Relaxed structures: Pmc21 AlInN2(110) [wurtzite (10-10)] on Pc Ag2ZnSiS4(010)

3 cells of AlInN2(110) on 2 of Ag2ZnSiS4(010), with [1-10] along [100]; the film is strained by −2.3% and −3.6% in the plane and +2.5% along its normal. The learned potential PET-MAD placed the film on the substrate, for up to three pairs of terminations. DFT then relaxed up to 6 Å on each side of the interface, with the rest of the substrate held and the rest of the film rigid, and the same atoms of each slab alone.

The interface (24 Ag, 42 Al, 42 In, 84 N, 48 S, 12 Si and 12 Zn atoms), relaxed in r2SCAN+rVV10:
264
Lattice="6.4021 0 0 -0.1298 15.7153 0 0 0 51.84" pbc="T T F"
S 3.693 6.219 6.719
S 3.628 14.077 6.719
S 4.041 1.838 7.043
S 3.976 9.695 7.043
S 1.083 0.064 7.646
Ag 5.93 5.83 7.598
S 1.018 7.921 7.646
Ag 5.865 13.687 7.598
Zn 6.156 1.883 7.784
Zn 6.091 9.741 7.784
Si 3.239 0.031 7.858
Si 3.174 7.889 7.858
Ag 3.35 4.118 8.072
Ag 3.285 11.976 8.072
S 0.747 3.829 8.416
S 0.682 11.687 8.416
S 3.788 7.838 9.945
S 3.723 15.696 9.945
Ag -0.065 7.834 9.999
Ag -0.13 15.692 9.999
Si 0.008 3.986 10.422
Si -0.057 11.844 10.422
S 4.279 4.074 10.491
S 4.214 11.932 10.491
S 0.851 5.757 11.247
Zn 3.191 5.993 11.197
S 0.786 13.615 11.247
Zn 3.127 13.851 11.197
Ag 3.086 1.981 11.256
Ag 3.022 9.839 11.256
S 0.596 2.172 11.392
S 0.531 10.03 11.392
S 3.778 6.128 13.469
S 3.713 13.986 13.469
S 4.054 1.79 13.625
Zn 6.378 2.027 13.641
Ag 6.261 5.905 13.602
S 3.99 9.647 13.625
Zn 6.313 9.884 13.641
Ag 6.196 13.762 13.602
S 1.091 0.139 14.393
S 1.026 7.997 14.393
Si 3.217 0.037 14.493
Si 3.152 7.895 14.493
Ag 3.169 3.929 14.697
Ag 3.104 11.786 14.697
S 0.648 3.872 14.869
S 0.583 11.729 14.869
S 3.817 7.801 16.519
S 3.752 15.658 16.519
Ag 0 0 16.691
Ag -0.065 7.858 16.691
Si -0.017 3.966 16.895
Si -0.082 11.823 16.895
S 4.26 4.068 16.994
S 4.195 11.926 16.994
Zn 3.145 5.956 17.747
Zn 3.08 13.813 17.747
Ag 3.092 1.976 17.785
S 0.821 5.719 17.763
Ag 3.027 9.834 17.785
S 0.756 13.576 17.763
S 0.61 2.199 17.919
S 0.545 10.057 17.919
S 3.875 6.155 19.856
S 4.298 1.629 20.142
Zn 6.25 9.711 20.149
S 3.687 13.904 20.08
Ag -0.042 5.817 20.204
S 3.905 9.613 20.247
Ag 6.178 13.783 20.15
Zn 0.252 2.248 20.26
Ag 3.077 3.756 20.367
S 1.195 0.191 20.65
Si 3.044 7.817 20.946
Si 3.263 0 21.092
S 0.95 7.954 21.187
S 0.43 11.633 21.286
Ag 2.959 11.777 21.38
S 0.898 3.974 21.612
Ag 6.011 15.617 22.654
Zn 2.575 5.029 22.819
S 3.815 7.039 22.815
S 3.576 15.586 23.207
Si 6.263 11.953 23.32
S 4.338 3.612 23.431
S 4.14 11.676 23.654
S 0.728 13.735 23.873
Ag 5.828 7.963 24.498
S 0.742 10.411 24.53
Zn 2.997 13.546 24.465
S 0.283 1.507 24.642
Ag 2.844 1.982 24.552
S 0.606 5.406 24.578
Ag 2.915 7.959 24.733
Si 5.877 3.474 24.885
In 2.646 5.385 26.396
In 2.677 10.727 26.356
In 2.767 0.176 26.543
N 2.78 13.793 26.45
N 2.786 3.295 26.562
N 5.686 3.668 26.586
N 5.702 8.744 26.629
N 5.674 14.184 26.629
Al 6.013 0.222 26.74
N 2.754 8.633 26.68
Al 5.964 10.55 26.676
Al 5.963 5.499 26.817
N 4.442 11.436 27.283
N 4.49 1.017 27.416
N 4.367 6.189 27.366
Al 4.317 13.317 27.425
Al 4.269 2.844 27.542
Al 4.28 8.06 27.536
In 0.94 13.315 27.469
In 1.055 2.842 27.625
In 0.999 8.083 27.644
N 1.018 11.167 27.702
N 1.098 0.722 27.761
N 1.054 5.925 27.784
In 4.231 10.697 29.331
N 4.282 13.718 29.347
In 4.333 0.149 29.392
N 4.377 3.301 29.384
In 4.236 5.452 29.406
N 4.33 8.523 29.391
Al 1.019 10.677 29.546
N 0.855 14.023 29.538
Al 1.105 0.152 29.571
N 0.909 3.578 29.598
Al 1.045 5.428 29.6
N 0.873 8.827 29.615
N 6.021 0.944 30.368
Al 5.869 2.796 30.45
N 5.949 6.196 30.373
N 5.924 11.418 30.362
Al 5.802 13.272 30.414
In 2.632 2.797 30.542
In 2.594 8.076 30.544
Al 5.827 8.056 30.452
In 2.55 13.276 30.528
N 2.622 0.649 30.603
N 2.553 5.911 30.622
N 2.538 11.122 30.594
In 5.862 0.199 32.339
N 5.912 3.284 32.295
In 5.819 5.437 32.339
N 5.869 8.523 32.295
In 5.776 10.676 32.339
N 5.825 13.761 32.295
Al 2.636 0.161 32.457
N 2.494 3.546 32.514
Al 2.593 5.399 32.457
N 2.451 8.785 32.514
Al 2.55 10.638 32.457
N 2.408 14.023 32.514
N 1.177 0.949 33.299
N 1.134 6.187 33.299
N 1.09 11.425 33.299
Al 1.025 2.802 33.361
Al 0.982 8.04 33.361
Al 0.938 13.279 33.361
N 4.141 0.639 33.525
In 4.197 2.791 33.478
N 4.098 5.878 33.525
In 4.154 8.03 33.478
N 4.055 11.116 33.525
In 4.11 13.268 33.478
N 1.083 3.284 35.223
N 1.039 8.523 35.223
N 0.996 13.761 35.223
In 1.033 0.199 35.267
In 0.99 5.437 35.267
In 0.946 10.676 35.267
Al 4.209 0.161 35.385
N 4.067 3.546 35.442
Al 4.165 5.399 35.385
N 4.024 8.785 35.442
Al 4.122 10.638 35.385
N 3.981 14.023 35.442
N 2.749 0.949 36.227
N 2.706 6.187 36.227
N 2.663 11.425 36.227
Al 2.597 2.802 36.289
Al 2.554 8.04 36.289
Al 2.511 13.279 36.289
In 5.77 2.791 36.407
In 5.726 8.03 36.407
In 5.683 13.268 36.407
N 5.714 0.639 36.453
N 5.671 5.878 36.453
N 5.628 11.116 36.453
In 2.605 0.199 38.195
N 2.655 3.284 38.151
In 2.562 5.437 38.195
N 2.612 8.523 38.151
In 2.519 10.676 38.195
N 2.568 13.761 38.151
Al 5.781 0.161 38.313
Al 5.738 5.399 38.313
Al 5.695 10.638 38.313
N 5.64 3.546 38.37
N 5.596 8.785 38.37
N 5.553 14.023 38.37
N 4.322 0.949 39.155
Al 4.17 2.802 39.217
N 4.279 6.187 39.155
Al 4.127 8.04 39.217
N 4.236 11.425 39.155
Al 4.083 13.279 39.217
In 0.94 2.791 39.334
In 0.897 8.03 39.334
In 0.854 13.268 39.334
N 0.885 0.639 39.381
N 0.841 5.878 39.381
N 0.798 11.116 39.381
In 4.161 0.208 41.137
N 4.214 3.291 41.064
In 4.118 5.447 41.137
N 4.171 8.53 41.064
In 4.075 10.685 41.137
N 4.127 13.768 41.064
Al 0.923 0.178 41.242
Al 0.88 5.416 41.242
Al 0.836 10.655 41.242
N 0.789 3.557 41.3
N 0.745 8.796 41.3
N 0.702 14.034 41.3
N 5.87 0.939 42.101
Al 5.711 2.783 42.093
N 5.827 6.177 42.101
Al 5.667 8.021 42.093
N 5.784 11.415 42.101
Al 5.624 13.26 42.093
In 2.512 2.804 42.222
In 2.469 8.043 42.222
In 2.425 13.281 42.222
N 2.425 0.655 42.296
N 2.382 5.894 42.296
N 2.339 11.132 42.296
N 5.719 3.32 43.955
N 5.676 8.559 43.955
N 5.633 13.797 43.955
In 5.753 0.219 44.141
In 5.709 5.457 44.141
In 5.666 10.696 44.141
Al 2.459 0.22 44.222
Al 2.416 5.459 44.222
Al 2.373 10.697 44.222
N 2.342 3.594 44.257
N 2.299 8.832 44.257
N 2.255 14.071 44.257
Al 0.854 2.681 44.701
Al 0.811 7.92 44.701
Al 0.768 13.158 44.701
N 3.99 0.662 45.138
N 1.035 0.98 45.064
In 4.028 2.703 45.1
N 3.947 5.9 45.138
N 0.992 6.218 45.064
In 3.984 7.941 45.1
N 3.904 11.138 45.138
N 0.949 11.456 45.064
In 3.941 13.18 45.1

The strained slab of Pmc21 AlInN2(110) [wurtzite (10-10)] alone (42 Al, 42 In and 84 N atoms), relaxed in r2SCAN+rVV10:
168
Lattice="6.4021 0 0 -0.1298 15.7153 0 0 0 32" pbc="T T F"
In 2.771 0.09 6.716
N 2.803 3.284 6.695
N 5.758 3.611 6.742
In 2.728 5.328 6.716
N 2.759 8.522 6.695
N 5.715 8.849 6.742
In 2.685 10.567 6.716
N 2.716 13.761 6.695
N 5.672 14.088 6.742
Al 5.949 0.073 7.128
Al 5.906 5.311 7.128
Al 5.863 10.55 7.128
N 4.454 0.985 7.574
Al 4.343 2.85 7.595
N 4.41 6.224 7.574
Al 4.3 8.088 7.595
N 4.367 11.462 7.574
Al 4.256 13.327 7.595
In 1.034 2.842 7.686
In 0.991 8.081 7.686
In 0.948 13.319 7.686
N 1.086 0.709 7.88
N 1.043 5.947 7.88
N 0.999 11.186 7.88
N 4.375 3.284 9.531
N 4.332 8.522 9.532
N 4.288 13.76 9.532
In 4.292 0.193 9.601
In 4.248 5.431 9.601
In 4.205 10.67 9.601
Al 1.099 0.178 9.739
N 0.922 3.576 9.732
Al 1.055 5.417 9.739
N 0.879 8.814 9.732
Al 1.012 10.655 9.739
N 0.836 14.053 9.732
N 6.015 0.958 10.527
N 5.972 6.197 10.527
N 5.928 11.435 10.527
Al 5.878 2.817 10.589
Al 5.834 8.055 10.589
Al 5.791 13.294 10.589
In 2.633 2.829 10.686
In 2.589 8.067 10.686
In 2.546 13.306 10.686
N 2.593 0.674 10.777
N 2.55 5.912 10.777
N 2.506 11.151 10.777
In 5.86 0.208 12.501
N 5.91 3.294 12.457
In 5.817 5.447 12.501
N 5.867 8.532 12.457
In 5.774 10.685 12.501
N 5.823 13.771 12.457
Al 2.634 0.17 12.619
Al 2.591 5.409 12.619
Al 2.547 10.647 12.619
N 2.492 3.555 12.675
N 2.449 8.794 12.675
N 2.406 14.032 12.675
N 1.175 0.958 13.461
Al 1.023 2.811 13.523
N 1.132 6.197 13.461
Al 0.98 8.05 13.523
N 1.088 11.435 13.461
Al 0.936 13.288 13.523
In 4.195 2.801 13.64
In 4.152 8.039 13.64
In 4.109 13.278 13.64
N 4.139 0.649 13.687
N 4.096 5.887 13.687
N 4.053 11.126 13.687
In 1.031 0.208 15.429
N 1.081 3.294 15.385
In 0.988 5.447 15.429
N 1.037 8.532 15.385
In 0.944 10.685 15.429
N 0.994 13.771 15.385
Al 4.207 0.17 15.547
Al 4.163 5.409 15.547
Al 4.12 10.647 15.547
N 4.065 3.555 15.603
N 4.022 8.794 15.603
N 3.978 14.032 15.603
N 2.748 0.958 16.389
N 2.704 6.197 16.389
N 2.661 11.435 16.389
Al 2.595 2.811 16.45
Al 2.552 8.05 16.45
Al 2.509 13.288 16.45
N 5.712 0.649 16.615
In 5.768 2.801 16.568
N 5.669 5.887 16.615
In 5.724 8.039 16.568
N 5.625 11.126 16.615
In 5.681 13.278 16.568
N 2.653 3.294 18.313
N 2.61 8.532 18.313
N 2.567 13.771 18.313
In 2.603 0.208 18.357
In 2.56 5.447 18.357
In 2.517 10.685 18.357
Al 5.779 0.17 18.475
N 5.638 3.555 18.531
Al 5.736 5.409 18.475
N 5.594 8.794 18.531
Al 5.693 10.647 18.475
N 5.551 14.032 18.531
N 4.32 0.958 19.317
N 4.277 6.197 19.317
N 4.234 11.435 19.317
Al 4.168 2.811 19.378
Al 4.125 8.05 19.378
Al 4.082 13.288 19.378
N 0.883 0.649 19.543
In 0.938 2.801 19.496
N 0.839 5.887 19.543
In 0.895 8.039 19.496
N 0.796 11.126 19.543
In 0.852 13.278 19.496
N 4.212 3.3 21.225
N 4.169 8.539 21.225
N 4.125 13.777 21.225
In 4.159 0.218 21.299
In 4.116 5.456 21.299
In 4.073 10.695 21.299
Al 0.921 0.187 21.404
Al 0.878 5.426 21.404
Al 0.834 10.664 21.404
N 0.787 3.566 21.461
N 0.743 8.805 21.461
N 0.7 14.043 21.461
N 5.868 0.948 22.262
Al 5.709 2.792 22.255
N 5.825 6.187 22.262
Al 5.665 8.031 22.255
N 5.782 11.425 22.262
Al 5.622 13.269 22.255
In 2.51 2.814 22.384
In 2.467 8.052 22.384
In 2.424 13.29 22.384
N 2.424 0.665 22.457
N 2.38 5.903 22.457
N 2.337 11.142 22.457
N 5.717 3.33 24.117
N 5.674 8.568 24.117
N 5.631 13.806 24.117
In 5.751 0.228 24.302
In 5.707 5.467 24.302
In 5.664 10.705 24.302
Al 2.457 0.23 24.384
N 2.34 3.603 24.419
Al 2.414 5.468 24.384
N 2.297 8.842 24.419
Al 2.371 10.707 24.384
N 2.253 14.08 24.419
Al 0.852 2.691 24.863
Al 0.809 7.929 24.863
Al 0.766 13.168 24.863
N 1.033 0.989 25.226
N 0.99 6.227 25.226
N 0.947 11.466 25.226
N 3.989 0.671 25.3
In 4.026 2.712 25.262
N 3.945 5.909 25.3
In 3.982 7.951 25.262
N 3.902 11.148 25.3
In 3.939 13.189 25.262
